Relaxed structures from a DFT study of the reaction SiH4(g) → SiH3* + H* (dissociative adsorption; SiH3 goes to the Al adatom and H to the N rest atom) at an adatom and the nearest rest atom (bare Al and bare N) on clean AlN(000-1)-2×2 with Al adatoms

They can include metastable forms and reference structures, such as a clean host or a free molecule. Learned potentials proposed many of the starting structures, and made any amorphous part.

A slab (Al51H22N51Si), relaxed in r2SCAN+rVV10 with the first 45 atoms held:
125
Lattice="10.7519 0 0 -5.3759 9.3114 0 0 0 27.5" pbc="T T F"
H 0.842 0.057 6
H 2.317 0.795 6
H 7.594 2.252 6
H 6.218 3.161 6
H 7.692 3.899 6
H 2.218 5.356 6
H 0.842 6.265 6
H 2.317 7.003 6
H -3.158 8.459 6
N 1.792 0 6.337
N 7.168 3.104 6.337
N 1.792 6.208 6.337
H 7.168 0 6.707
H -0.896 1.552 6.707
H 4.48 1.552 6.707
H 1.792 3.104 6.707
H -0.896 4.656 6.707
H 4.48 4.656 6.707
H -3.584 6.208 6.707
H -0.896 7.76 6.707
H 4.48 7.76 6.707
Al 1.792 0 8.287
Al 7.168 0 8.287
Al -0.896 1.552 8.287
Al 4.48 1.552 8.287
Al 1.792 3.104 8.287
Al 7.168 3.104 8.287
Al -0.896 4.656 8.287
Al 4.48 4.656 8.287
Al -3.584 6.208 8.287
Al 1.792 6.208 8.287
Al -0.896 7.76 8.287
Al 4.48 7.76 8.287
N 3.584 0 8.875
N 8.96 0 8.875
N 0.896 1.552 8.875
N 6.272 1.552 8.875
N -1.792 3.104 8.875
N 3.584 3.104 8.875
N 0.896 4.656 8.875
N 6.272 4.656 8.875
N -1.792 6.208 8.875
N 3.584 6.208 8.875
N -4.48 7.76 8.875
N 0.896 7.76 8.875
Al 8.959 0.001 10.757
Al 0.897 1.55 10.75
Al 6.275 1.553 10.766
Al 3.584 3.105 10.756
Al 8.957 3.103 10.766
Al 0.898 4.657 10.766
Al 6.273 4.654 10.751
Al -1.792 6.208 10.757
Al 3.582 6.207 10.766
Al -4.478 7.761 10.766
Al 0.897 7.758 10.751
Al -1.794 9.31 10.765
N 1.786 0.01 11.384
N 4.481 1.55 11.354
N -0.883 1.553 11.38
N 1.785 3.093 11.38
N 7.162 3.114 11.386
N -0.896 4.654 11.355
N 4.493 4.657 11.38
N 1.786 6.219 11.385
N 7.161 6.197 11.382
N -0.883 7.76 11.382
N 4.481 7.759 11.355
N 1.785 9.301 11.382
Al 4.479 1.553 13.223
Al -0.893 4.655 13.226
Al 4.479 7.758 13.226
Al 1.784 0.013 13.269
Al -0.881 1.552 13.266
Al 1.785 3.091 13.265
Al 7.159 3.118 13.272
Al 4.496 4.656 13.266
Al 1.785 6.221 13.271
Al 7.16 6.193 13.269
Al -0.879 7.76 13.269
Al 1.783 9.297 13.269
N 8.957 0.004 13.816
N 6.275 1.552 13.82
N 3.583 3.107 13.813
N 8.958 3.1 13.818
N 0.901 4.655 13.818
N -1.793 6.211 13.818
N 3.582 6.204 13.816
N -4.474 7.76 13.818
N -1.794 9.308 13.819
N 0.895 1.551 14.017
N 6.272 4.656 14.023
N 0.896 7.759 14.024
Al 3.642 0.1 15.673
Al 6.156 1.553 15.675
Al 3.635 3.021 15.669
Al -1.734 3.204 15.673
Al 0.798 4.655 15.676
Al -1.732 6.108 15.672
Al 3.636 6.294 15.674
Al 6.157 7.758 15.673
Al 3.639 9.212 15.671
Al 0.898 1.56 15.993
Al 6.261 4.657 16.01
Al 0.902 7.751 16.012
N -0.888 4.655 16.25
N 4.477 7.755 16.246
N 4.474 1.56 16.253
N 7.228 0.107 16.43
N 9.735 1.552 16.429
N 7.229 2.998 16.43
N 1.858 3.209 16.434
N 4.353 4.656 16.434
N 1.857 6.098 16.437
N -3.522 6.314 16.428
N -1.018 7.761 16.43
N -3.522 9.209 16.435
Al 8.064 1.552 17.238
Al -2.687 7.757 17.237
Al 2.692 4.664 17.279
H 3.216 1.976 18.728
H 2.535 4.305 19.073
H 0.812 2.585 19.192
Si 2.243 2.828 19.437
H 2.524 2.904 20.896

A slab (Al51H22N51Si), relaxed in r2SCAN+rVV10 with the first 45 atoms held:
125
Lattice="10.7519 0 0 -5.3759 9.3114 0 0 0 27.5" pbc="T T F"
H 0.842 0.057 6
H 2.317 0.795 6
H 7.594 2.252 6
H 6.218 3.161 6
H 7.692 3.899 6
H 2.218 5.356 6
H 0.842 6.265 6
H 2.317 7.003 6
H -3.158 8.459 6
N 1.792 0 6.337
N 7.168 3.104 6.337
N 1.792 6.208 6.337
H 7.168 0 6.707
H -0.896 1.552 6.707
H 4.48 1.552 6.707
H 1.792 3.104 6.707
H -0.896 4.656 6.707
H 4.48 4.656 6.707
H -3.584 6.208 6.707
H -0.896 7.76 6.707
H 4.48 7.76 6.707
Al 1.792 0 8.287
Al 7.168 0 8.287
Al -0.896 1.552 8.287
Al 4.48 1.552 8.287
Al 1.792 3.104 8.287
Al 7.168 3.104 8.287
Al -0.896 4.656 8.287
Al 4.48 4.656 8.287
Al -3.584 6.208 8.287
Al 1.792 6.208 8.287
Al -0.896 7.76 8.287
Al 4.48 7.76 8.287
N 3.584 0 8.875
N 8.96 0 8.875
N 0.896 1.552 8.875
N 6.272 1.552 8.875
N -1.792 3.104 8.875
N 3.584 3.104 8.875
N 0.896 4.656 8.875
N 6.272 4.656 8.875
N -1.792 6.208 8.875
N 3.584 6.208 8.875
N -4.48 7.76 8.875
N 0.896 7.76 8.875
Al 3.58 3.11 10.75
Al 8.962 -0.001 10.759
Al 0.898 1.552 10.752
Al 6.279 1.554 10.757
Al -1.793 3.104 10.768
Al 0.899 4.657 10.772
Al 6.271 4.654 10.752
Al -1.793 6.206 10.759
Al 3.581 6.206 10.772
Al -4.48 7.76 10.768
Al 0.898 7.756 10.752
Al -1.797 9.306 10.757
N 4.48 1.552 11.331
N 1.789 0.011 11.386
N -0.882 1.553 11.379
N 1.791 3.091 11.388
N 7.16 3.111 11.386
N -0.896 4.654 11.361
N 4.492 4.651 11.388
N 1.785 6.219 11.386
N 7.16 6.196 11.379
N -0.886 7.765 11.379
N 4.481 7.758 11.362
N 1.782 9.305 11.379
Al 4.474 1.562 13.176
Al -0.887 4.654 13.242
Al 4.477 7.751 13.242
Al 1.773 0.02 13.269
Al -0.883 1.55 13.267
Al 1.78 3.086 13.279
Al 7.16 3.13 13.27
Al 4.501 4.657 13.279
Al 1.789 6.213 13.28
Al 7.163 6.195 13.267
Al -0.87 7.758 13.262
Al 1.781 9.289 13.263
N 3.596 0.026 13.815
N 8.949 0.007 13.813
N 6.243 1.554 13.817
N 3.598 3.079 13.841
N 8.951 3.094 13.818
N 0.907 4.648 13.82
N -1.793 6.22 13.813
N 3.585 6.194 13.819
N -4.467 7.763 13.818
N 0.889 1.548 14.02
N 6.279 4.66 14.019
N 0.894 7.763 14.007
Al 3.607 0.048 15.637
Al 6.219 1.556 15.638
Al 3.576 3.117 15.689
Al -1.735 3.201 15.677
Al 0.835 4.653 15.701
Al -1.728 6.112 15.671
Al 3.616 6.259 15.701
Al 6.159 7.759 15.677
Al 3.635 9.208 15.671
Al 0.892 1.584 16.019
Al 6.246 4.675 16.02
Al 0.921 7.715 16
N -0.881 4.655 16.222
N 4.472 7.746 16.222
N 7.213 0.113 16.41
N 9.719 1.548 16.437
N 4.478 1.554 16.373
N 7.215 2.991 16.423
N 1.861 3.204 16.438
N 4.358 4.646 16.439
N 1.856 6.097 16.412
N -3.512 6.324 16.437
N -1.017 7.777 16.409
N -3.51 9.214 16.422
Al 8.057 1.547 17.263
Al -2.68 7.763 17.263
Al 2.664 4.699 17.511
Si 4.502 1.507 18.115
H 3.846 0.266 18.646
H 5.901 1.459 18.651
H 3.828 2.662 18.744
H 2.64 4.74 19.088

A slab (Al51H22N51Si), relaxed in r2SCAN+rVV10 with the first 45 atoms held:
125
Lattice="10.7519 0 0 -5.3759 9.3114 0 0 0 27.5" pbc="T T F"
H 0.842 0.057 6
H 2.317 0.795 6
H 7.594 2.252 6
H 6.218 3.161 6
H 7.692 3.899 6
H 2.218 5.356 6
H 0.842 6.265 6
H 2.317 7.003 6
H -3.158 8.459 6
N 1.792 0 6.337
N 7.168 3.104 6.337
N 1.792 6.208 6.337
H 7.168 0 6.707
H -0.896 1.552 6.707
H 4.48 1.552 6.707
H 1.792 3.104 6.707
H -0.896 4.656 6.707
H 4.48 4.656 6.707
H -3.584 6.208 6.707
H -0.896 7.76 6.707
H 4.48 7.76 6.707
Al 1.792 0 8.287
Al 7.168 0 8.287
Al -0.896 1.552 8.287
Al 4.48 1.552 8.287
Al 1.792 3.104 8.287
Al 7.168 3.104 8.287
Al -0.896 4.656 8.287
Al 4.48 4.656 8.287
Al -3.584 6.208 8.287
Al 1.792 6.208 8.287
Al -0.896 7.76 8.287
Al 4.48 7.76 8.287
N 3.584 0 8.875
N 8.96 0 8.875
N 0.896 1.552 8.875
N 6.272 1.552 8.875
N -1.792 3.104 8.875
N 3.584 3.104 8.875
N 0.896 4.656 8.875
N 6.272 4.656 8.875
N -1.792 6.208 8.875
N 3.584 6.208 8.875
N -4.48 7.76 8.875
N 0.896 7.76 8.875
Al 3.58 3.11 10.749
Al 8.962 0 10.759
Al 0.898 1.552 10.752
Al 6.279 1.554 10.757
Al -1.792 3.104 10.768
Al 0.898 4.658 10.772
Al 6.271 4.654 10.752
Al -1.793 6.206 10.759
Al 3.581 6.206 10.772
Al -4.48 7.76 10.768
Al 0.898 7.757 10.752
Al -1.797 9.306 10.756
N 4.48 1.552 11.331
N 1.789 0.011 11.386
N -0.882 1.553 11.38
N 1.791 3.091 11.388
N 7.16 3.111 11.386
N -0.896 4.654 11.362
N 4.492 4.65 11.388
N 1.785 6.219 11.386
N 7.16 6.196 11.38
N -0.886 7.765 11.38
N 4.481 7.758 11.362
N 1.783 9.305 11.38
Al 4.474 1.562 13.176
Al -0.887 4.654 13.242
Al 4.477 7.751 13.242
Al 1.773 0.021 13.269
Al -0.883 1.55 13.267
Al 1.78 3.086 13.279
Al 7.16 3.13 13.27
Al 4.501 4.657 13.279
Al 1.789 6.213 13.28
Al 7.163 6.196 13.267
Al -0.871 7.758 13.262
Al 1.781 9.289 13.262
N 3.596 0.026 13.816
N 8.949 0.007 13.814
N 6.244 1.554 13.817
N 3.599 3.079 13.842
N 8.951 3.094 13.818
N 0.907 4.648 13.819
N -1.793 6.22 13.813
N 3.585 6.194 13.82
N -4.467 7.763 13.819
N 0.889 1.548 14.021
N 6.279 4.66 14.021
N 0.894 7.763 14.007
Al 3.607 0.048 15.637
Al 6.219 1.556 15.638
Al 3.576 3.117 15.689
Al -1.735 3.202 15.676
Al 0.835 4.654 15.7
Al -1.728 6.112 15.67
Al 3.617 6.259 15.701
Al 6.159 7.759 15.677
Al 3.635 9.208 15.672
Al 0.892 1.584 16.02
Al 6.247 4.675 16.02
Al 0.922 7.715 16
N -0.881 4.656 16.221
N 4.473 7.746 16.222
N 7.213 0.113 16.412
N 9.719 1.548 16.437
N 4.478 1.554 16.373
N 7.215 2.991 16.422
N 1.861 3.205 16.438
N 4.358 4.645 16.44
N 1.856 6.097 16.411
N -3.512 6.324 16.438
N -1.017 7.776 16.408
N -3.509 9.215 16.424
Al 8.057 1.547 17.264
Al -2.679 7.762 17.263
Al 2.663 4.699 17.511
Si 4.501 1.507 18.115
H 3.88 0.249 18.645
H 5.902 1.496 18.652
H 3.795 2.643 18.743
H 2.637 4.745 19.089
